Relaxed structures from a DFT study of these cases:
- a 2-atom Nb cluster on monolayer WSe2
- a single Nb adatom on monolayer WSe2
- a 3-atom Nb cluster on monolayer WSe2
- a 4-atom Nb cluster on monolayer WSe2
- a 5-atom Nb cluster on monolayer WSe2
- a 6-atom Nb cluster on monolayer WSe2

They can include metastable forms and reference structures, such as a clean host or a free molecule. Learned potentials proposed many of the starting structures, and made any amorphous part.

A slab (NbSe32W16, net moment 5 μB), relaxed in r2SCAN+rVV10:
49
Lattice="13.1976 0 0 6.5988 11.4295 0 0 0 21.8" pbc="T T F"
Se 8.249 0.95 1.981
Se 4.95 0.952 1.988
Se 11.548 0.953 1.987
Se 6.592 3.807 1.984
Se 9.906 3.807 1.984
Se 4.943 6.662 1.984
Se 8.249 6.668 1.988
Se 11.555 6.662 1.984
Se 14.848 6.668 1.988
Se 6.6 9.532 1.984
Se 9.898 9.533 1.984
Se 13.198 9.525 1.981
Se 16.495 9.526 1.981
Se 1.65 0.989 2.061
Se 3.269 3.792 2.061
Se 13.23 3.792 2.062
W 9.896 -0.001 3.649
W 8.248 2.857 3.643
W 6.595 5.713 3.649
W 9.901 5.713 3.65
W 4.948 8.572 3.643
W 8.248 8.576 3.65
W 11.547 8.572 3.644
W 14.846 8.574 3.65
W 13.199 11.427 3.65
W 4.969 2.839 3.664
W 11.527 2.84 3.664
W 13.202 5.741 3.664
W 16.491 5.741 3.664
W 9.923 11.42 3.664
W 19.771 11.42 3.663
W 1.649 2.857 3.77
Se 4.964 0.943 5.334
Se 11.533 0.944 5.333
Se 8.249 0.951 5.31
Se 6.621 3.811 5.317
Se 9.877 3.811 5.317
Se 4.961 6.685 5.317
Se 8.249 6.667 5.308
Se 11.536 6.685 5.318
Se 14.847 6.685 5.334
Se 6.59 9.506 5.317
Se 9.908 9.505 5.318
Se 13.197 9.524 5.312
Se 16.496 9.525 5.31
Se 1.65 0.821 5.399
Se 3.415 3.877 5.401
Se 13.084 3.876 5.399
Nb 1.652 2.859 6.918

A slab (NbSe32W16, net moment 5 μB), relaxed in PBEsol:
49
Lattice="13.0828 0 0 6.5414 11.33 0 0 0 21.6103" pbc="T T F"
Se 4.907 0.944 1.944
Se 8.177 0.94 1.943
Se 11.447 0.944 1.944
Se 6.534 3.773 1.942
Se 9.819 3.773 1.941
Se 4.899 6.604 1.942
Se 8.177 6.609 1.946
Se 11.454 6.605 1.942
Se 14.718 6.61 1.944
Se 6.542 9.45 1.942
Se 9.811 9.45 1.942
Se 13.086 9.444 1.943
Se 16.35 9.444 1.943
Se 1.635 0.984 2.02
Se 3.237 3.757 2.02
Se 13.117 3.757 2.02
W 6.54 0.001 3.62
W 9.813 0.001 3.62
W 4.927 2.813 3.632
W 8.177 2.833 3.611
W 11.426 2.814 3.631
W 6.537 5.662 3.617
W 9.816 5.662 3.617
W 13.088 5.693 3.631
W 16.348 5.693 3.632
W 4.906 8.497 3.611
W 8.177 8.503 3.617
W 11.447 8.497 3.611
W 14.718 8.496 3.62
W 9.839 11.321 3.631
W 19.597 11.321 3.631
W 1.635 2.833 3.736
Se 4.917 0.938 5.314
Se 8.177 0.944 5.288
Se 11.436 0.938 5.314
Se 6.564 3.778 5.295
Se 9.79 3.778 5.295
Se 4.919 6.628 5.295
Se 8.177 6.609 5.284
Se 11.435 6.628 5.294
Se 14.718 6.622 5.314
Se 6.532 9.422 5.295
Se 9.822 9.422 5.295
Se 13.083 9.442 5.288
Se 16.353 9.442 5.288
Se 1.635 0.798 5.378
Se 3.398 3.85 5.378
Se 12.956 3.85 5.378
Nb 1.635 2.833 6.817

A slab (NbSe32W16, net moment 5 μB), relaxed in rev-vdW-DF2:
49
Lattice="13.2181 0 0 6.609 11.4472 0 0 0 21.8338" pbc="T T F"
Se 1.652 0.991 2.05
Se 4.958 0.953 1.973
Se 8.261 0.951 1.971
Se 11.565 0.953 1.973
Se 3.273 3.797 2.05
Se 6.602 3.812 1.971
Se 9.921 3.812 1.971
Se 13.25 3.797 2.05
Se 4.95 6.673 1.971
Se 8.261 6.678 1.976
Se 11.572 6.673 1.971
Se 14.87 6.679 1.973
Se 6.61 9.547 1.971
Se 9.913 9.547 1.971
Se 13.221 9.541 1.971
Se 16.52 9.541 1.971
W 8.261 2.862 3.648
W 4.957 8.585 3.648
W 11.565 8.585 3.648
W 6.609 0 3.656
W 9.914 0 3.656
W 4.979 2.842 3.669
W 11.544 2.842 3.669
W 6.605 5.721 3.655
W 9.918 5.721 3.655
W 13.224 5.752 3.669
W 16.516 5.752 3.669
W 8.261 8.591 3.655
W 14.87 8.585 3.656
W 9.942 11.438 3.669
W 19.799 11.438 3.669
W 1.652 2.862 3.773
Se 8.261 0.953 5.333
Se 6.631 3.817 5.341
Se 9.891 3.817 5.341
Se 4.969 6.696 5.341
Se 8.261 6.678 5.33
Se 11.554 6.696 5.341
Se 6.599 9.52 5.341
Se 9.924 9.519 5.341
Se 13.219 9.54 5.333
Se 16.522 9.54 5.333
Se 1.652 0.811 5.426
Se 4.97 0.946 5.359
Se 11.552 0.946 5.359
Se 3.429 3.887 5.426
Se 13.094 3.887 5.426
Se 14.87 6.693 5.359
Nb 1.652 2.862 6.892

A slab (Nb2Se32W16), relaxed in r2SCAN+rVV10:
50
Lattice="13.1976 0 0 6.5988 11.4295 0 0 0 21.8" pbc="T T F"
Se 1.654 0.95 1.994
Se 4.959 0.96 1.997
Se 8.252 0.955 2.004
Se 11.539 0.957 1.992
Se 3.31 3.815 1.998
Se 6.596 3.804 2.015
Se 9.897 3.805 2.011
Se 13.188 3.814 1.998
Se 4.95 6.665 2.007
Se 8.246 6.66 2.011
Se 11.543 6.669 1.998
Se 14.854 6.677 1.99
Se 6.596 9.513 1.991
Se 9.9 9.515 1.991
Se 13.198 9.526 1.997
Se 16.497 9.529 2.001
W 14.85 2.868 3.645
W 9.914 11.415 3.65
W 19.782 11.418 3.644
W 9.9 0.002 3.665
W 11.545 2.845 3.675
W 4.943 2.851 3.678
W 8.248 2.852 3.676
W 6.594 5.71 3.675
W 9.902 5.711 3.671
W 13.206 5.733 3.651
W 16.487 5.719 3.665
W 8.247 8.575 3.664
W 11.547 8.573 3.661
W 14.846 8.576 3.662
W 18.145 8.573 3.665
W 13.2 11.428 3.663
Se 4.95 0.94 5.335
Se 8.249 0.945 5.335
Se 11.561 0.947 5.345
Se 1.647 0.955 5.284
Se 6.599 3.806 5.341
Se 9.897 3.809 5.34
Se 13.197 3.822 5.317
Se 4.944 6.672 5.333
Se 8.25 6.669 5.331
Se 11.553 6.672 5.329
Se 14.844 6.674 5.336
Se 6.6 9.528 5.33
Se 9.899 9.523 5.331
Se 13.196 9.525 5.329
Se 16.496 9.526 5.329
Se 3.293 3.82 5.354
Nb 14.661 3.398 7.55
Nb 1.134 1.291 7.826

A slab (Nb2Se32W16), relaxed in r2SCAN+rVV10:
50
Lattice="13.1976 0 0 6.5988 11.4295 0 0 0 21.8" pbc="T T F"
Se 1.65 0.948 1.998
Se 4.954 0.954 2.011
Se 8.244 0.953 2.004
Se 11.546 0.952 1.997
Se 3.302 3.8 1.997
Se 6.599 3.802 1.993
Se 9.895 3.807 2.001
Se 13.189 3.812 1.989
Se 4.95 6.672 1.991
Se 8.261 6.671 1.99
Se 11.552 6.668 2.007
Se 14.839 6.673 1.999
Se 6.606 9.53 1.992
Se 9.905 9.527 2.011
Se 13.204 9.524 2.013
Se 16.49 9.53 1.998
W 6.613 5.71 3.644
W 16.488 5.713 3.645
W 3.299 0.005 3.672
W 6.601 0 3.675
W 9.897 0.004 3.663
W 4.959 2.86 3.676
W 8.244 2.857 3.664
W 11.547 2.855 3.661
W 14.826 2.857 3.651
W 9.897 5.713 3.664
W 13.198 5.704 3.667
W 8.246 8.57 3.664
W 11.553 8.57 3.675
W 14.853 8.571 3.676
W 18.149 8.589 3.651
W 6.597 11.427 3.662
Se 1.643 0.957 5.328
Se 4.952 0.95 5.341
Se 8.253 0.956 5.336
Se 11.547 0.953 5.327
Se 3.291 3.806 5.315
Se 6.595 3.825 5.347
Se 9.899 3.806 5.327
Se 13.195 3.805 5.337
Se 4.95 6.66 5.288
Se 8.246 6.666 5.33
Se 11.546 6.661 5.333
Se 6.598 9.525 5.33
Se 9.897 9.524 5.331
Se 13.2 9.527 5.341
Se 16.505 9.532 5.334
Se 14.845 6.657 5.358
Nb 16.149 5.247 7.556
Nb 4.98 5.921 7.795

A slab (Nb2Se32W16), relaxed in r2SCAN+rVV10:
50
Lattice="13.1976 0 0 6.5988 11.4295 0 0 0 21.8" pbc="T T F"
Se 1.654 0.95 1.999
Se 11.548 0.95 1.989
Se 4.948 0.953 1.983
Se 8.255 0.957 1.978
Se 3.299 3.814 1.993
Se 6.596 3.814 1.986
Se 9.896 3.811 1.98
Se 13.2 3.811 1.989
Se 4.943 6.671 1.995
Se 8.244 6.668 1.986
Se 11.547 6.659 1.978
Se 14.845 6.685 2.039
Se 6.595 9.523 1.993
Se 9.898 9.525 1.983
Se 16.481 9.518 2.039
Se 13.23 9.506 2.063
W 8.249 2.859 3.646
W 11.545 2.859 3.649
W 9.897 5.713 3.646
W 6.604 0.04 3.656
W 9.895 0.027 3.666
W 1.652 2.86 3.659
W 4.949 2.854 3.652
W 3.308 5.707 3.668
W 6.596 5.717 3.654
W 13.173 5.704 3.666
W 11.516 8.547 3.656
W 4.961 8.568 3.669
W 8.252 8.573 3.653
W 14.879 8.554 3.75
W 6.598 11.427 3.659
W 9.909 11.423 3.66
Se 1.655 0.95 5.319
Se 4.949 0.963 5.332
Se 8.247 0.972 5.338
Se 11.558 0.971 5.326
Se 3.308 3.794 5.328
Se 6.602 3.811 5.315
Se 9.893 3.813 5.313
Se 13.187 3.792 5.325
Se 4.955 6.663 5.339
Se 8.249 6.663 5.315
Se 11.53 6.659 5.338
Se 6.617 9.525 5.328
Se 9.889 9.52 5.332
Se 13.123 9.567 5.335
Se 14.828 6.568 5.369
Se 16.573 9.591 5.369
Nb 14.961 8.506 7.157
Nb 13.164 9.54 7.859

A slab (Nb2Se32W16), relaxed in r2SCAN+rVV10:
50
Lattice="13.1976 0 0 6.5988 11.4295 0 0 0 21.8" pbc="T T F"
Se 1.649 0.954 1.999
Se 4.956 0.959 1.991
Se 8.249 0.955 1.999
Se 11.541 0.957 1.992
Se 3.305 3.813 2
Se 6.596 3.805 2.011
Se 9.901 3.805 2.01
Se 13.192 3.813 2
Se 4.949 6.665 2.003
Se 8.248 6.661 2.009
Se 11.547 6.666 2.001
Se 14.848 6.673 1.988
Se 6.597 9.516 1.991
Se 9.9 9.517 1.991
Se 13.197 9.527 1.995
Se 16.498 9.527 1.995
W 9.915 11.419 3.65
W 6.599 0.002 3.659
W 9.898 0 3.661
W 4.947 2.847 3.677
W 11.55 2.848 3.676
W 8.249 2.852 3.672
W 14.847 2.871 3.655
W 6.594 5.711 3.673
W 9.903 5.711 3.672
W 13.209 5.726 3.659
W 16.485 5.724 3.661
W 8.248 8.575 3.665
W 11.548 8.574 3.661
W 14.848 8.575 3.658
W 18.146 8.574 3.662
W 19.78 11.418 3.651
Se 4.949 0.941 5.341
Se 8.248 0.944 5.332
Se 11.549 0.943 5.341
Se 1.65 0.953 5.289
Se 3.301 3.821 5.345
Se 6.602 3.806 5.34
Se 9.896 3.806 5.34
Se 13.195 3.822 5.342
Se 4.943 6.672 5.331
Se 8.248 6.669 5.331
Se 11.553 6.673 5.331
Se 14.847 6.676 5.339
Se 6.598 9.524 5.332
Se 9.899 9.525 5.331
Se 13.2 9.527 5.325
Se 16.495 9.526 5.327
Nb 14.838 3.396 7.542
Nb 1.625 1.279 7.882

A slab (Nb2Se32W16, net moment 2 μB), relaxed in r2SCAN+rVV10:
50
Lattice="13.1976 0 0 6.5988 11.4295 0 0 0 21.8" pbc="T T F"
Se 1.651 0.952 1.996
Se 4.949 0.953 1.994
Se 8.246 0.953 1.998
Se 11.547 0.955 1.996
Se 3.3 3.81 1.996
Se 6.597 3.808 1.997
Se 9.89 3.805 1.981
Se 13.194 3.816 2.011
Se 4.951 6.666 1.998
Se 8.251 6.665 1.996
Se 11.553 6.661 2.01
Se 14.846 6.667 2.018
Se 6.601 9.525 2.002
Se 9.899 9.525 1.994
Se 13.198 9.527 1.993
Se 16.498 9.527 1.995
W 3.303 0 3.661
W 6.595 0 3.662
W 9.899 0 3.66
W 13.198 0.006 3.663
W 1.655 2.852 3.66
W 4.948 2.855 3.663
W 8.251 2.86 3.662
W 11.523 2.867 3.661
W 3.312 5.71 3.667
W 6.6 5.713 3.661
W 9.895 5.688 3.659
W 13.197 5.714 3.679
W 8.256 8.57 3.663
W 11.549 8.581 3.659
W 14.85 8.589 3.665
W 18.145 8.572 3.663
Se 1.654 0.948 5.329
Se 4.949 0.952 5.329
Se 8.247 0.953 5.325
Se 11.542 0.954 5.327
Se 3.299 3.805 5.333
Se 6.599 3.808 5.327
Se 9.895 3.809 5.346
Se 13.185 3.776 5.343
Se 4.961 6.668 5.331
Se 8.249 6.661 5.327
Se 11.517 6.674 5.344
Se 14.882 6.691 5.34
Se 6.602 9.525 5.324
Se 9.899 9.529 5.331
Se 13.193 9.527 5.333
Se 16.503 9.535 5.332
Nb 13.125 5.679 7.284
Nb 11.988 5.186 8.887

A slab (Nb2Se32W16), relaxed in PBEsol:
50
Lattice="13.0828 0 0 6.5414 11.33 0 0 0 21.6103" pbc="T T F"
Se 4.905 0.945 1.938
Se 8.186 0.949 1.933
Se 11.447 0.94 1.949
Se 3.27 3.782 1.95
Se 6.539 3.78 1.943
Se 9.81 3.778 1.941
Se 13.086 3.779 1.949
Se 8.172 6.609 1.943
Se 11.448 6.599 1.933
Se 6.536 9.439 1.95
Se 9.81 9.442 1.938
Se 1.642 0.94 1.96
Se 4.899 6.613 1.954
Se 14.716 6.636 2.009
Se 13.12 9.421 2.034
Se 16.329 9.431 2.009
W 6.55 0.049 3.622
W 9.807 0.029 3.638
W 1.639 2.836 3.626
W 4.906 2.83 3.617
W 8.176 2.83 3.612
W 11.445 2.834 3.615
W 3.281 5.654 3.635
W 6.538 5.667 3.62
W 9.814 5.667 3.612
W 13.055 5.655 3.638
W 4.92 8.494 3.635
W 8.179 8.499 3.617
W 11.41 8.466 3.622
W 6.54 11.326 3.625
W 9.828 11.321 3.627
W 14.748 8.48 3.739
Se 1.642 0.94 5.291
Se 4.907 0.957 5.31
Se 8.174 0.962 5.321
Se 11.46 0.965 5.302
Se 3.282 3.758 5.303
Se 6.544 3.778 5.288
Se 9.806 3.78 5.285
Se 13.071 3.755 5.302
Se 4.913 6.605 5.313
Se 8.177 6.606 5.288
Se 11.431 6.603 5.321
Se 6.563 9.442 5.303
Se 9.801 9.434 5.31
Se 12.985 9.498 5.302
Se 14.699 6.494 5.352
Se 16.444 9.516 5.352
Nb 14.748 8.48 7.063
Nb 13.007 9.485 7.79

A slab (Nb2Se32W16), relaxed in rev-vdW-DF2:
50
Lattice="13.2181 0 0 6.609 11.4472 0 0 0 21.8338" pbc="T T F"
Se 1.658 0.95 1.991
Se 4.957 0.955 1.97
Se 8.269 0.959 1.964
Se 11.566 0.951 1.979
Se 3.303 3.82 1.979
Se 6.607 3.818 1.973
Se 9.912 3.817 1.971
Se 13.221 3.817 1.979
Se 4.95 6.681 1.982
Se 8.258 6.678 1.973
Se 11.565 6.669 1.964
Se 14.868 6.7 2.034
Se 6.605 9.538 1.979
Se 9.913 9.539 1.97
Se 16.502 9.53 2.034
Se 13.251 9.521 2.061
W 6.617 0.046 3.662
W 9.909 0.028 3.674
W 1.655 2.865 3.664
W 4.957 2.86 3.655
W 8.261 2.861 3.65
W 11.564 2.863 3.655
W 3.315 5.712 3.671
W 6.607 5.725 3.656
W 9.914 5.724 3.65
W 13.192 5.714 3.674
W 4.972 8.582 3.671
W 8.263 8.586 3.655
W 11.529 8.555 3.662
W 6.607 11.443 3.665
W 9.928 11.439 3.666
W 14.9 8.568 3.768
Se 1.658 0.951 5.339
Se 11.577 0.973 5.349
Se 6.612 3.818 5.335
Se 9.908 3.819 5.333
Se 13.207 3.797 5.349
Se 8.26 6.674 5.335
Se 4.956 0.968 5.355
Se 8.261 0.973 5.365
Se 3.315 3.799 5.35
Se 14.853 6.571 5.393
Se 4.965 6.673 5.356
Se 11.549 6.668 5.364
Se 6.629 9.539 5.35
Se 9.901 9.532 5.355
Se 13.132 9.589 5.354
Se 16.607 9.608 5.393
Nb 14.922 8.556 7.173
Nb 13.169 9.567 7.883

A slab (Nb2Se32W16, net moment 2 μB), relaxed in PBEsol:
50
Lattice="13.0828 0 0 6.5414 11.33 0 0 0 21.6103" pbc="T T F"
Se 9.804 3.772 1.941
Se 1.637 0.945 1.952
Se 4.907 0.945 1.954
Se 8.175 0.947 1.958
Se 11.447 0.948 1.957
Se 3.272 3.778 1.955
Se 6.542 3.774 1.958
Se 13.078 3.784 1.976
Se 4.907 6.608 1.954
Se 8.18 6.606 1.958
Se 11.453 6.602 1.975
Se 14.713 6.607 1.982
Se 6.543 9.441 1.96
Se 9.814 9.442 1.952
Se 13.084 9.443 1.952
Se 16.354 9.443 1.953
W 0.004 0.005 3.629
W 3.272 0.001 3.626
W 6.538 -0.001 3.629
W 9.811 -0.001 3.627
W 1.644 2.827 3.628
W 4.905 2.831 3.63
W 8.181 2.836 3.632
W 11.42 2.843 3.631
W 9.809 5.636 3.63
W 3.285 5.661 3.635
W 6.54 5.663 3.628
W 8.184 8.497 3.629
W 11.449 8.508 3.627
W 14.721 8.514 3.633
W 17.986 8.496 3.629
W 13.081 5.664 3.655
Se 1.641 0.939 5.304
Se 4.906 0.944 5.302
Se 8.175 0.944 5.301
Se 11.441 0.942 5.3
Se 13.073 3.733 5.323
Se 3.271 3.773 5.309
Se 6.541 3.775 5.302
Se 9.811 3.778 5.329
Se 4.918 6.611 5.308
Se 8.174 6.604 5.3
Se 11.409 6.623 5.326
Se 14.755 6.634 5.321
Se 6.543 9.442 5.297
Se 9.812 9.448 5.304
Se 13.08 9.444 5.309
Se 16.36 9.452 5.307
Nb 13.004 5.618 7.211
Nb 11.841 5.088 8.783

A slab (Nb2Se32W16, net moment 2 μB), relaxed in rev-vdW-DF2:
50
Lattice="13.2181 0 0 6.609 11.4472 0 0 0 21.8338" pbc="T T F"
Se 1.654 0.953 1.983
Se 4.957 0.954 1.985
Se 8.26 0.955 1.987
Se 11.565 0.956 1.988
Se 3.306 3.816 1.984
Se 6.609 3.814 1.987
Se 9.905 3.811 1.969
Se 13.214 3.821 2.001
Se 4.959 6.677 1.985
Se 8.263 6.675 1.988
Se 11.569 6.672 1.999
Se 14.869 6.676 2.008
Se 6.61 9.539 1.992
Se 9.914 9.541 1.983
Se 13.219 9.541 1.982
Se 16.524 9.541 1.984
W 0.004 0.005 3.669
W 3.306 0.001 3.666
W 6.606 0 3.667
W 9.912 -0.001 3.667
W 1.66 2.856 3.665
W 4.956 2.86 3.668
W 8.265 2.864 3.669
W 11.539 2.873 3.667
W 3.319 5.72 3.672
W 6.608 5.722 3.667
W 9.912 5.695 3.666
W 13.216 5.724 3.684
W 8.269 8.585 3.669
W 11.567 8.595 3.664
W 14.873 8.601 3.67
W 18.171 8.584 3.669
Se 4.957 0.953 5.349
Se 8.26 0.954 5.348
Se 11.56 0.954 5.347
Se 6.609 3.814 5.349
Se 8.261 6.671 5.347
Se 6.611 9.54 5.346
Se 1.657 0.951 5.353
Se 3.305 3.812 5.354
Se 9.911 3.815 5.372
Se 13.208 3.781 5.364
Se 4.968 6.678 5.355
Se 11.534 6.688 5.367
Se 14.902 6.698 5.364
Se 9.915 9.545 5.352
Se 13.215 9.542 5.354
Se 16.528 9.548 5.355
Nb 13.128 5.672 7.319
Nb 11.977 5.13 8.905

A slab (Nb3Se32W16, net moment 1 μB), relaxed in r2SCAN+rVV10:
51
Lattice="13.1976 0 0 6.5988 11.4295 0 0 0 21.8" pbc="T T F"
Se 6.578 3.805 1.943
Se 9.914 3.802 1.946
Se 4.934 6.652 1.942
Se 8.249 6.668 1.919
Se 11.564 6.654 1.942
Se 6.601 9.542 1.946
Se 9.895 9.545 1.942
Se 8.25 0.929 2.047
Se 1.65 0.956 2.003
Se 3.297 3.808 2
Se 13.201 3.809 2.003
Se 13.219 9.537 2.049
Se 16.477 9.537 2.047
Se 5.01 0.921 2.07
Se 11.491 0.919 2.065
Se 14.85 6.736 2.07
W 8.24 2.921 3.609
W 6.607 5.719 3.599
W 9.891 5.72 3.599
W 5 8.533 3.608
W 11.488 8.538 3.607
W 8.25 8.563 3.599
W 1.65 2.858 3.673
W 4.962 2.887 3.661
W 11.532 2.879 3.66
W 3.331 5.711 3.661
W 13.168 5.716 3.66
W 14.849 8.659 3.749
W 6.609 11.405 3.66
W 9.885 11.403 3.66
W 13.274 11.388 3.749
W 16.424 11.388 3.747
Se 1.65 0.943 5.328
Se 4.928 0.968 5.349
Se 11.569 0.965 5.347
Se 3.307 3.814 5.335
Se 13.19 3.815 5.328
Se 6.607 3.863 5.303
Se 9.884 3.858 5.295
Se 4.999 6.648 5.303
Se 14.85 6.641 5.349
Se 8.25 6.668 5.261
Se 11.501 6.652 5.299
Se 6.634 9.488 5.295
Se 9.862 9.491 5.299
Se 8.249 1.173 5.461
Se 13.011 9.417 5.455
Se 16.688 9.415 5.461
Nb 14.849 9.05 7.15
Nb 13.612 11.191 7.15
Nb 16.078 11.188 7.159

A slab (Nb3Se32W16, net moment 1 μB), relaxed in r2SCAN+rVV10:
51
Lattice="13.1976 0 0 6.5988 11.4295 0 0 0 21.8" pbc="T T F"
Se 1.663 0.94 1.946
Se 8.235 0.94 1.946
Se 11.548 0.952 1.926
Se 9.902 3.828 1.946
Se 13.194 3.828 1.946
Se 6.616 9.519 1.946
Se 16.48 9.519 1.946
Se 3.318 3.821 2.04
Se 6.58 3.82 2.04
Se 4.949 6.646 2.04
Se 11.548 6.67 2
Se 9.901 9.523 2
Se 13.195 9.523 2
Se 4.949 1.017 2.064
Se 8.193 6.635 2.063
Se 14.903 6.635 2.064
W 9.904 0.003 3.605
W 13.192 0.003 3.605
W 8.303 2.825 3.611
W 14.793 2.826 3.612
W 11.548 2.851 3.605
W 18.146 8.635 3.612
W 3.272 0.002 3.661
W 6.626 0.002 3.66
W 4.949 2.944 3.74
W 3.374 5.672 3.74
W 6.524 5.671 3.739
W 9.91 5.69 3.66
W 13.186 5.69 3.661
W 8.233 8.595 3.66
W 11.548 8.572 3.672
W 14.863 8.595 3.66
Se 1.605 0.939 5.303
Se 4.949 0.933 5.348
Se 8.293 0.939 5.303
Se 11.548 0.952 5.267
Se 9.933 3.778 5.303
Se 13.163 3.778 5.303
Se 8.264 6.676 5.346
Se 11.548 6.658 5.329
Se 14.831 6.677 5.348
Se 9.89 9.529 5.329
Se 13.206 9.529 5.329
Se 6.588 9.57 5.303
Se 16.508 9.57 5.303
Se 3.122 3.708 5.46
Se 6.777 3.707 5.459
Se 4.949 6.873 5.459
Nb 4.949 3.34 7.177
Nb 3.717 5.474 7.178
Nb 6.179 5.472 7.179

A slab (Nb3Se32W16, net moment 1 μB), relaxed in r2SCAN+rVV10:
51
Lattice="13.1976 0 0 6.5988 11.4295 0 0 0 21.8" pbc="T T F"
Se 8.242 0.943 2.002
Se 11.545 0.948 2.003
Se 1.64 0.96 1.976
Se 4.961 0.959 1.985
Se 3.305 3.814 1.989
Se 6.6 3.813 1.993
Se 9.896 3.796 1.983
Se 13.195 3.811 1.983
Se 4.955 6.667 1.999
Se 8.248 6.67 1.985
Se 11.549 6.682 2.017
Se 14.859 6.671 1.985
Se 6.601 9.521 2.004
Se 9.902 9.524 2.015
Se 13.182 9.513 2.034
Se 16.497 9.52 2.005
W 3.298 0.038 3.636
W 14.846 2.86 3.647
W 9.883 5.7 3.645
W 13.223 5.714 3.647
W 0.009 0.003 3.661
W 6.591 0.007 3.677
W 4.951 2.857 3.658
W 8.247 2.854 3.658
W 11.548 2.863 3.657
W 3.301 5.715 3.66
W 6.605 5.713 3.659
W 4.952 8.566 3.669
W 8.252 8.556 3.674
W 11.533 8.573 3.701
W 14.855 8.554 3.669
W 16.492 11.426 3.669
Se 1.649 0.972 5.322
Se 4.938 0.961 5.333
Se 8.249 0.959 5.335
Se 11.552 0.955 5.322
Se 3.297 3.809 5.318
Se 6.598 3.809 5.327
Se 9.892 3.804 5.328
Se 13.205 3.81 5.319
Se 4.952 6.659 5.33
Se 8.276 6.665 5.346
Se 14.852 6.657 5.337
Se 6.595 9.525 5.339
Se 16.502 9.52 5.334
Se 9.839 9.582 5.34
Se 11.539 6.601 5.36
Se 13.226 9.536 5.369
Nb 11.264 8.467 7.181
Nb 9.829 6.608 7.724
Nb 9.378 8.487 8.859

A slab (Nb3Se32W16, net moment 1 μB), relaxed in PBEsol:
51
Lattice="13.0828 0 0 6.5414 11.33 0 0 0 21.6103" pbc="T T F"
Se 1.651 0.93 1.902
Se 8.161 0.93 1.902
Se 11.448 0.944 1.88
Se 9.816 3.798 1.902
Se 13.079 3.797 1.902
Se 6.561 9.435 1.902
Se 16.334 9.435 1.901
Se 4.906 1.012 2.027
Se 3.294 3.79 2.003
Se 6.518 3.79 2.003
Se 4.906 6.582 2.003
Se 8.118 6.575 2.028
Se 11.447 6.612 1.964
Se 14.777 6.575 2.027
Se 9.815 9.44 1.964
Se 13.08 9.44 1.964
W 3.243 0.004 3.63
W 6.569 0.004 3.63
W 9.818 0.003 3.568
W 13.077 0.003 3.568
W 8.236 2.798 3.577
W 11.447 2.826 3.568
W 14.659 2.799 3.577
W 9.822 5.639 3.63
W 13.072 5.639 3.63
W 8.159 8.52 3.63
W 11.447 8.497 3.643
W 14.736 8.52 3.63
W 17.989 8.566 3.577
W 4.906 2.917 3.714
W 3.343 5.623 3.714
W 6.468 5.623 3.714
Se 11.447 0.944 5.239
Se 1.586 0.929 5.28
Se 4.906 0.923 5.33
Se 8.227 0.929 5.28
Se 9.85 3.741 5.28
Se 13.045 3.741 5.28
Se 8.194 6.619 5.33
Se 11.447 6.598 5.307
Se 14.7 6.62 5.33
Se 9.803 9.447 5.307
Se 13.092 9.447 5.307
Se 6.53 9.492 5.28
Se 16.365 9.492 5.28
Se 3.075 3.664 5.424
Se 6.738 3.663 5.424
Se 4.906 6.836 5.424
Nb 4.906 3.295 7.092
Nb 3.671 5.434 7.092
Nb 6.139 5.433 7.092

A slab (Nb3Se32W16, net moment 1 μB), relaxed in rev-vdW-DF2:
51
Lattice="13.2181 0 0 6.609 11.4472 0 0 0 21.8338" pbc="T T F"
Se 1.665 0.941 1.936
Se 8.249 0.942 1.937
Se 11.566 0.954 1.917
Se 9.918 3.833 1.936
Se 13.213 3.833 1.936
Se 6.626 9.535 1.936
Se 16.506 9.535 1.937
Se 3.322 3.826 2.028
Se 6.591 3.826 2.028
Se 8.208 6.647 2.05
Se 4.957 6.657 2.028
Se 11.566 6.68 1.99
Se 9.916 9.538 1.99
Se 13.216 9.538 1.99
Se 4.957 1.016 2.05
Se 14.924 6.647 2.05
W 9.92 0.004 3.613
W 13.212 0.003 3.613
W 8.316 2.83 3.62
W 14.815 2.83 3.62
W 11.566 2.855 3.613
W 18.175 8.649 3.62
W 3.278 0.003 3.666
W 6.636 0.003 3.666
W 4.957 2.945 3.742
W 3.377 5.682 3.742
W 6.538 5.683 3.741
W 9.924 5.699 3.665
W 13.208 5.699 3.666
W 8.245 8.607 3.665
W 11.566 8.585 3.677
W 14.887 8.607 3.666
Se 1.608 0.939 5.327
Se 8.305 0.94 5.327
Se 11.566 0.954 5.292
Se 9.948 3.785 5.327
Se 13.183 3.785 5.327
Se 6.6 9.584 5.327
Se 16.532 9.584 5.327
Se 4.957 0.935 5.367
Se 8.278 6.687 5.367
Se 11.566 6.668 5.351
Se 14.855 6.687 5.367
Se 9.906 9.544 5.351
Se 13.226 9.544 5.351
Se 3.128 3.713 5.478
Se 6.785 3.715 5.478
Se 4.958 6.881 5.478
Nb 4.957 3.342 7.206
Nb 3.721 5.483 7.206
Nb 6.192 5.483 7.208
